Relaxed structures from a DFT study of one Zn atom on free-standing monolayer 1H-MoS2 with a 21.8° tilt boundary of pentagons and heptagons, with S-S bonds

They can include metastable forms and reference structures, such as a clean host or a free molecule. Learned potentials proposed many of the starting structures, and made any amorphous part.

A slab (Mo40S80Zn, net moment 2 μB), relaxed in r2SCAN+rVV10:
121
Lattice="16.932 0 0 0 20.971 0 0 0 17" pbc="T T F"
S 3.728 0 6.22
S 12.187 0 6.223
S 6.637 1.049 6.167
S 15.102 1.048 6.177
S 4.192 3.069 6.216
S 12.661 3.063 6.209
S 7.265 4.03 6.24
S 10.256 5.019 6.24
S 2.356 8.206 6.224
S 10.822 8.208 6.215
S 5.45 9.045 6.183
S 13.92 9.043 6.185
S 5.449 11.925 6.183
S 13.92 11.928 6.186
S 2.355 12.765 6.224
S 10.821 12.763 6.215
S 10.255 15.952 6.24
S 7.263 16.94 6.24
S 4.191 17.901 6.217
S 12.659 17.907 6.209
S 6.636 19.919 6.167
S 15.101 19.922 6.177
S 1.229 1.788 6.318
S 9.692 1.779 6.287
S 15.732 4.024 6.255
S 1.794 5.017 6.254
S 4.801 6.074 6.257
S 13.268 6.071 6.255
S 7.913 7.186 6.264
S 16.383 7.179 6.275
S 8.394 10.485 6.283
S 16.863 10.486 6.29
S 7.912 13.785 6.265
S 16.382 13.792 6.276
S 4.8 14.897 6.257
S 13.266 14.9 6.256
S 1.793 15.954 6.255
S 15.731 16.946 6.256
S 1.228 19.184 6.319
S 9.69 19.193 6.288
Mo 1.996 0.001 7.805
Mo 10.439 0.002 7.8
Mo 4.813 1.419 7.805
Mo 13.272 1.417 7.802
Mo 7.898 2.305 7.798
Mo 16.349 2.306 7.821
Mo 2.424 3.301 7.818
Mo 10.875 3.288 7.799
Mo 5.432 4.374 7.804
Mo 13.89 4.37 7.806
Mo 0.017 5.41 7.812
Mo 8.48 5.415 7.796
Mo 2.971 6.412 7.808
Mo 11.434 6.411 7.797
Mo 6.082 7.396 7.798
Mo 14.547 7.393 7.801
Mo 0.6 8.671 7.804
Mo 9.066 8.671 7.795
Mo 3.748 9.326 7.799
Mo 12.211 9.327 7.795
Mo 6.488 10.485 7.796
Mo 14.954 10.485 7.799
Mo 3.748 11.644 7.8
Mo 12.211 11.643 7.795
Mo 0.599 12.3 7.804
Mo 9.065 12.299 7.795
Mo 6.081 13.575 7.799
Mo 14.546 13.578 7.802
Mo 2.97 14.558 7.809
Mo 11.433 14.56 7.798
Mo 0.016 15.561 7.812
Mo 8.479 15.556 7.797
Mo 5.431 16.597 7.804
Mo 13.888 16.601 7.807
Mo 2.422 17.67 7.818
Mo 10.874 17.684 7.799
Mo 7.896 18.664 7.798
Mo 16.348 18.663 7.821
Mo 4.812 19.551 7.805
Mo 13.271 19.554 7.802
S 1.218 1.771 9.335
S 9.692 1.782 9.31
S 4.809 6.078 9.349
S 13.262 6.076 9.347
S 7.915 7.187 9.328
S 16.378 7.187 9.336
S 8.396 10.485 9.307
S 16.859 10.485 9.314
S 7.914 13.783 9.328
S 16.377 13.783 9.337
S 4.807 14.892 9.35
S 13.261 14.895 9.348
S 1.217 19.201 9.335
S 9.69 19.191 9.309
S 3.74 0 9.388
S 12.181 0 9.38
S 6.645 1.05 9.432
S 4.212 3.071 9.401
S 12.652 3.065 9.394
S 7.272 4.031 9.357
S 15.723 4.037 9.373
S 1.795 5.031 9.37
S 10.254 5.022 9.354
S 2.357 8.215 9.383
S 10.82 8.211 9.376
S 5.453 9.047 9.412
S 13.914 9.046 9.411
S 5.453 11.923 9.412
S 13.914 11.925 9.412
S 2.357 12.755 9.384
S 10.82 12.76 9.376
S 1.794 15.94 9.371
S 10.253 15.949 9.355
S 7.271 16.939 9.358
S 15.721 16.933 9.373
S 4.211 17.9 9.402
S 12.65 17.906 9.395
S 6.643 19.919 9.433
S 15.092 1.062 9.468
S 15.091 19.908 9.468
Zn 0.38 0 10.833

A slab (Mo40S80Zn), relaxed in r2SCAN+rVV10:
121
Lattice="16.932 0 0 0 20.971 0 0 0 17" pbc="T T F"
S 3.71 0.022 6.131
S 12.186 0.005 6.123
S 15.124 1.032 6.066
S 6.639 1.058 6.061
S 4.206 3.078 6.106
S 12.674 3.06 6.102
S 7.274 4.035 6.132
S 15.743 4.018 6.14
S 1.796 5.035 6.133
S 10.264 5.023 6.13
S 4.806 6.083 6.143
S 13.275 6.073 6.141
S 2.354 8.219 6.11
S 10.822 8.213 6.104
S 5.449 9.054 6.073
S 13.917 9.052 6.075
S 5.44 11.936 6.077
S 13.907 11.939 6.083
S 2.347 12.779 6.123
S 10.806 12.771 6.111
S 10.235 15.963 6.144
S 7.24 16.95 6.143
S 4.166 17.923 6.12
S 12.638 17.911 6.114
S 6.617 19.929 6.071
S 15.088 19.91 6.074
S 1.25 1.818 6.182
S 9.698 1.79 6.181
S 7.916 7.192 6.154
S 16.38 7.187 6.158
S 8.389 10.494 6.175
S 16.856 10.496 6.183
S 7.897 13.797 6.163
S 16.369 13.796 6.179
S 4.78 14.909 6.159
S 13.244 14.906 6.159
S 1.774 15.967 6.164
S 15.706 16.935 6.158
S 1.194 19.228 6.234
S 9.673 19.206 6.192
Mo 10.438 0.018 7.698
Mo 1.966 0.078 7.708
Mo 4.819 1.431 7.702
Mo 13.289 1.417 7.699
Mo 7.904 2.311 7.693
Mo 16.389 2.291 7.697
Mo 2.422 3.317 7.7
Mo 10.886 3.294 7.691
Mo 5.438 4.385 7.692
Mo 13.902 4.371 7.69
Mo 0.02 5.418 7.691
Mo 8.488 5.421 7.687
Mo 2.974 6.421 7.69
Mo 11.442 6.416 7.686
Mo 6.084 7.404 7.686
Mo 14.548 7.398 7.687
Mo 0.594 8.676 7.69
Mo 9.066 8.677 7.685
Mo 3.747 9.332 7.688
Mo 12.207 9.333 7.685
Mo 6.482 10.495 7.688
Mo 14.946 10.495 7.692
Mo 12.196 11.648 7.69
Mo 3.741 11.651 7.694
Mo 0.592 12.305 7.703
Mo 9.052 12.307 7.69
Mo 6.067 13.584 7.696
Mo 14.531 13.585 7.704
Mo 2.962 14.563 7.713
Mo 11.412 14.564 7.699
Mo -0.002 15.559 7.721
Mo 8.459 15.566 7.698
Mo 5.405 16.611 7.707
Mo 13.857 16.604 7.71
Mo 2.396 17.7 7.721
Mo 10.854 17.695 7.704
Mo 7.875 18.673 7.701
Mo 16.323 18.651 7.727
Mo 4.794 19.566 7.711
Mo 13.263 19.554 7.707
S 1.245 1.834 9.227
S 9.698 1.798 9.206
S 7.276 4.041 9.248
S 15.741 4.025 9.245
S 10.264 5.028 9.244
S 4.807 6.087 9.236
S 13.272 6.076 9.234
S 7.916 7.193 9.218
S 16.377 7.189 9.221
S 8.389 10.49 9.2
S 16.852 10.485 9.206
S 7.9 13.79 9.226
S 16.362 13.776 9.242
S 4.8 14.899 9.25
S 13.233 14.894 9.248
S 1.196 19.208 9.239
S 9.672 19.21 9.209
S 3.72 0.033 9.283
S 12.18 0.014 9.279
S 6.647 1.064 9.334
S 15.117 1.059 9.346
S 4.212 3.087 9.289
S 12.67 3.069 9.283
S 1.795 5.044 9.254
S 2.354 8.22 9.269
S 10.821 8.213 9.266
S 13.912 9.047 9.3
S 5.451 9.052 9.302
S 5.445 11.928 9.307
S 13.899 11.926 9.308
S 2.35 12.752 9.284
S 10.803 12.761 9.273
S 1.781 15.959 9.274
S 10.231 15.958 9.257
S 7.248 16.948 9.26
S 15.709 16.936 9.289
S 4.186 17.923 9.307
S 12.626 17.917 9.301
S 6.627 19.935 9.335
S 15.076 19.935 9.345
Zn 0.595 17.517 10.939

A slab (Mo40S80Zn), relaxed in r2SCAN+rVV10:
121
Lattice="16.932 0 0 0 20.971 0 0 0 17" pbc="T T F"
S 6.644 1.043 5.736
S 15.102 1.031 5.711
S 6.644 19.915 5.736
S 15.102 19.927 5.711
S 1.247 1.789 5.849
S 4.218 3.056 5.776
S 12.673 3.051 5.777
S 7.281 4.023 5.811
S 15.756 3.97 5.831
S 1.81 5.009 5.81
S 10.273 5.01 5.812
S 4.819 6.067 5.821
S 13.292 6.053 5.826
S 7.932 7.178 5.837
S 16.398 7.156 5.841
S 2.372 8.199 5.789
S 10.844 8.197 5.79
S 5.468 9.039 5.754
S 13.94 9.034 5.758
S 5.469 11.919 5.753
S 13.941 11.925 5.758
S 2.372 12.76 5.789
S 10.844 12.762 5.791
S 7.932 13.781 5.837
S 16.398 13.802 5.841
S 4.819 14.891 5.821
S 13.292 14.905 5.827
S 1.81 15.949 5.81
S 10.273 15.949 5.812
S 7.281 16.935 5.812
S 15.756 16.988 5.831
S 4.218 17.903 5.777
S 12.673 17.907 5.778
S 1.246 19.169 5.849
S 3.713 20.965 5.814
S 12.19 20.965 5.793
S 9.699 1.772 5.858
S 8.416 10.479 5.856
S 16.883 10.479 5.86
S 9.699 19.186 5.858
Mo 4.824 1.413 7.374
Mo 13.289 1.403 7.37
Mo 16.417 2.228 7.382
Mo 7.905 2.297 7.37
Mo 2.434 3.28 7.368
Mo 10.889 3.276 7.369
Mo 13.91 4.343 7.372
Mo 5.444 4.367 7.369
Mo 0.036 5.379 7.372
Mo 8.497 5.406 7.369
Mo 2.988 6.4 7.368
Mo 11.457 6.396 7.369
Mo 6.098 7.388 7.367
Mo 14.568 7.376 7.37
Mo 0.617 8.654 7.369
Mo 9.085 8.663 7.368
Mo 3.765 9.319 7.367
Mo 12.234 9.319 7.369
Mo 6.506 10.479 7.367
Mo 14.975 10.479 7.369
Mo 3.765 11.639 7.367
Mo 12.234 11.639 7.369
Mo 0.617 12.304 7.369
Mo 9.085 12.296 7.368
Mo 6.098 13.571 7.368
Mo 14.568 13.582 7.371
Mo 2.988 14.558 7.369
Mo 11.457 14.563 7.37
Mo 0.036 15.579 7.372
Mo 8.497 15.553 7.369
Mo 5.444 16.592 7.37
Mo 13.91 16.616 7.373
Mo 2.434 17.678 7.368
Mo 10.889 17.683 7.37
Mo 7.905 18.662 7.371
Mo 16.417 18.73 7.382
Mo 4.824 19.545 7.375
Mo 13.289 19.555 7.371
Mo 1.935 20.965 7.381
Mo 10.447 20.965 7.37
S 1.251 1.795 8.904
S 9.7 1.773 8.882
S 7.281 4.025 8.928
S 15.755 3.978 8.92
S 1.813 5.011 8.929
S 10.272 5.01 8.926
S 4.819 6.069 8.915
S 13.29 6.055 8.915
S 7.931 7.179 8.899
S 16.399 7.159 8.9
S 2.373 8.2 8.947
S 10.843 8.197 8.947
S 8.415 10.479 8.879
S 16.883 10.479 8.878
S 2.373 12.758 8.947
S 10.843 12.761 8.947
S 7.931 13.779 8.899
S 16.399 13.799 8.9
S 4.819 14.889 8.916
S 13.29 14.904 8.915
S 1.813 15.947 8.93
S 10.272 15.949 8.927
S 7.281 16.934 8.928
S 15.755 16.981 8.921
S 1.251 19.164 8.904
S 9.7 19.186 8.882
S 3.718 20.965 8.943
S 12.189 20.965 8.949
S 6.648 1.043 9.008
S 15.094 1.03 9.05
S 12.67 3.049 8.963
S 4.218 3.06 8.965
S 5.468 9.04 8.981
S 13.94 9.035 8.981
S 5.468 11.919 8.981
S 13.94 11.924 8.981
S 4.218 17.898 8.966
S 12.67 17.909 8.964
S 6.648 19.915 9.008
S 15.094 19.928 9.05
Zn 0.348 20.963 11.289

A slab (Mo40S80Zn), relaxed in r2SCAN+rVV10:
121
Lattice="16.932 0 0 0 20.971 0 0 0 17" pbc="T T F"
S 6.594 1.037 5.704
S 15.065 1.037 5.708
S 6.594 19.933 5.704
S 15.065 19.934 5.708
S 3.668 0 5.818
S 12.137 0 5.807
S 1.208 1.794 5.848
S 9.676 1.796 5.84
S 4.19 3.055 5.777
S 12.655 3.058 5.775
S 7.269 3.983 5.826
S 15.735 3.98 5.831
S 1.792 5.01 5.809
S 10.259 5.01 5.808
S 4.814 6.06 5.825
S 13.281 6.06 5.827
S 7.922 7.165 5.837
S 16.388 7.163 5.839
S 2.368 8.195 5.795
S 10.835 8.195 5.795
S 5.463 9.041 5.757
S 13.929 9.041 5.759
S 5.463 11.929 5.758
S 13.929 11.93 5.759
S 2.368 12.775 5.795
S 10.835 12.775 5.795
S 7.922 13.806 5.837
S 16.388 13.808 5.839
S 4.813 14.91 5.826
S 13.28 14.911 5.827
S 1.792 15.961 5.809
S 10.259 15.96 5.809
S 7.269 16.987 5.827
S 15.735 16.991 5.831
S 4.19 17.915 5.777
S 12.655 17.912 5.776
S 1.208 19.176 5.848
S 9.676 19.175 5.84
S 8.41 10.485 5.862
S 16.876 10.485 5.863
Mo 1.892 0 7.381
Mo 10.359 0 7.369
Mo 4.792 1.413 7.375
Mo 13.256 1.411 7.369
Mo 7.917 2.234 7.37
Mo 16.382 2.234 7.381
Mo 2.405 3.279 7.369
Mo 10.868 3.277 7.369
Mo 13.891 4.349 7.372
Mo 5.427 4.35 7.371
Mo 0.021 5.386 7.373
Mo 8.487 5.387 7.37
Mo 2.979 6.388 7.37
Mo 11.445 6.388 7.37
Mo 6.092 7.38 7.369
Mo 14.558 7.38 7.371
Mo 0.606 8.656 7.37
Mo 9.072 8.656 7.37
Mo 3.762 9.319 7.369
Mo 12.228 9.319 7.371
Mo 6.5 10.485 7.369
Mo 14.966 10.485 7.371
Mo 3.762 11.651 7.369
Mo 12.228 11.651 7.371
Mo 0.606 12.315 7.371
Mo 9.072 12.315 7.37
Mo 6.092 13.59 7.37
Mo 14.558 13.591 7.372
Mo 2.979 14.582 7.37
Mo 11.445 14.583 7.37
Mo 0.021 15.585 7.373
Mo 8.487 15.584 7.37
Mo 5.427 16.62 7.371
Mo 13.891 16.622 7.372
Mo 2.405 17.692 7.369
Mo 10.868 17.694 7.369
Mo 7.917 18.736 7.371
Mo 16.382 18.737 7.382
Mo 4.792 19.558 7.375
Mo 13.256 19.56 7.369
S 3.673 0 8.941
S 12.137 0 8.931
S 1.212 1.799 8.905
S 9.677 1.796 8.899
S 7.27 3.984 8.914
S 15.733 3.986 8.921
S 1.794 5.011 8.932
S 10.259 5.01 8.931
S 4.814 6.061 8.914
S 13.278 6.061 8.916
S 7.922 7.165 8.902
S 16.388 7.165 8.904
S 2.369 8.196 8.945
S 10.834 8.195 8.945
S 8.41 10.485 8.877
S 16.876 10.485 8.878
S 2.368 12.775 8.945
S 10.834 12.775 8.945
S 7.922 13.806 8.902
S 16.388 13.806 8.904
S 4.814 14.909 8.915
S 13.278 14.91 8.916
S 1.794 15.96 8.932
S 10.259 15.961 8.931
S 7.27 16.987 8.914
S 15.733 16.985 8.921
S 1.212 19.171 8.905
S 9.677 19.175 8.899
S 6.598 1.037 9.041
S 4.189 3.06 8.967
S 12.652 3.055 8.964
S 5.463 9.042 8.981
S 13.929 9.041 8.983
S 5.463 11.929 8.981
S 13.929 11.929 8.983
S 4.189 17.911 8.967
S 12.652 17.915 8.964
S 6.598 19.934 9.041
S 15.056 1.036 9.051
S 15.056 19.934 9.051
Zn 0.271 0 11.296

A slab (Mo40S80Zn), relaxed in r2SCAN+rVV10:
121
Lattice="16.932 0 0 0 20.971 0 0 0 17" pbc="T T F"
S 2.372 8.187 6.747
S 5.468 9.03 6.707
S 13.915 9.034 6.696
S 5.468 11.939 6.705
S 13.915 11.935 6.695
S 2.372 12.782 6.744
S 10.816 12.785 6.749
S 10.253 4.987 6.846
S 4.814 6.041 6.836
S 13.262 6.051 6.831
S 7.918 7.159 6.823
S 16.388 7.187 6.81
S 10.816 8.185 6.751
S 8.403 10.484 6.808
S 16.868 10.485 6.792
S 7.918 13.81 6.82
S 16.388 13.782 6.807
S 4.813 14.929 6.832
S 13.261 14.92 6.827
S 10.252 15.985 6.842
S 3.699 0.001 6.941
S 6.619 1.047 6.853
S 4.179 3.039 6.887
S 12.67 3.035 6.897
S 7.266 3.996 6.87
S 15.734 4.021 6.914
S 1.811 4.994 6.858
S 1.81 15.977 6.855
S 7.265 16.974 6.867
S 15.734 16.95 6.911
S 4.178 17.932 6.884
S 12.669 17.937 6.894
S 6.617 19.922 6.851
S 12.214 0.001 6.976
S 15.1 1.054 6.955
S 9.699 1.751 6.971
S 9.697 19.223 6.97
S 15.099 19.917 6.954
S 1.207 1.771 7.08
S 1.206 19.201 7.079
Mo 6.089 7.399 8.349
Mo 14.547 7.412 8.339
Mo 0.612 8.691 8.318
Mo 9.064 8.675 8.331
Mo 3.756 9.33 8.31
Mo 12.21 9.327 8.307
Mo 6.494 10.485 8.315
Mo 14.953 10.485 8.301
Mo 3.756 11.64 8.309
Mo 12.209 11.644 8.306
Mo 0.611 12.28 8.316
Mo 9.064 12.295 8.329
Mo 6.088 13.572 8.346
Mo 14.547 13.559 8.336
Mo 5.436 4.375 8.429
Mo 13.888 4.418 8.443
Mo 8.478 5.418 8.394
Mo 0.037 5.475 8.393
Mo 2.986 6.429 8.375
Mo 11.428 6.42 8.368
Mo 2.985 14.542 8.371
Mo 11.428 14.551 8.365
Mo 0.036 15.496 8.39
Mo 8.477 15.553 8.39
Mo 5.435 16.595 8.425
Mo 13.887 16.553 8.44
Mo 10.866 17.672 8.45
Mo 10.449 0.002 8.516
Mo 4.807 1.418 8.505
Mo 7.9 2.305 8.467
Mo 2.422 3.325 8.493
Mo 10.867 3.3 8.453
Mo 2.421 17.646 8.49
Mo 7.898 18.663 8.465
Mo 4.806 19.552 8.503
Mo 2.024 0 8.587
Mo 13.267 1.444 8.559
Mo 16.335 2.419 8.59
Mo 16.334 18.551 8.588
Mo 13.266 19.526 8.557
Zn 16.529 -0.001 9.573
S 8.391 10.486 9.837
S 16.855 10.486 9.824
S 4.815 6.117 9.929
S 13.251 6.15 9.929
S 7.914 7.217 9.889
S 16.384 7.265 9.88
S 10.82 8.246 9.913
S 2.365 8.258 9.913
S 5.452 9.063 9.936
S 13.909 9.071 9.928
S 5.452 11.909 9.935
S 13.909 11.901 9.926
S 2.364 12.713 9.911
S 10.82 12.725 9.911
S 16.383 13.706 9.877
S 7.914 13.753 9.886
S 13.25 14.821 9.925
S 4.814 14.853 9.926
S 9.692 1.81 9.992
S 7.274 4.063 9.988
S 15.736 4.236 10.017
S 1.803 5.11 9.979
S 10.246 5.07 9.962
S 1.802 15.86 9.976
S 10.245 15.902 9.958
S 15.735 16.733 10.014
S 7.273 16.906 9.985
S 9.69 19.162 9.989
S 3.778 -0.001 10.131
S 12.188 -0.001 10.118
S 6.659 1.053 10.111
S 1.292 1.887 10.111
S 4.223 3.113 10.066
S 12.625 3.155 10.072
S 12.623 17.815 10.069
S 4.221 17.856 10.064
S 1.291 19.083 10.11
S 6.657 19.913 10.109
S 14.996 1.438 10.305
S 14.995 19.532 10.303
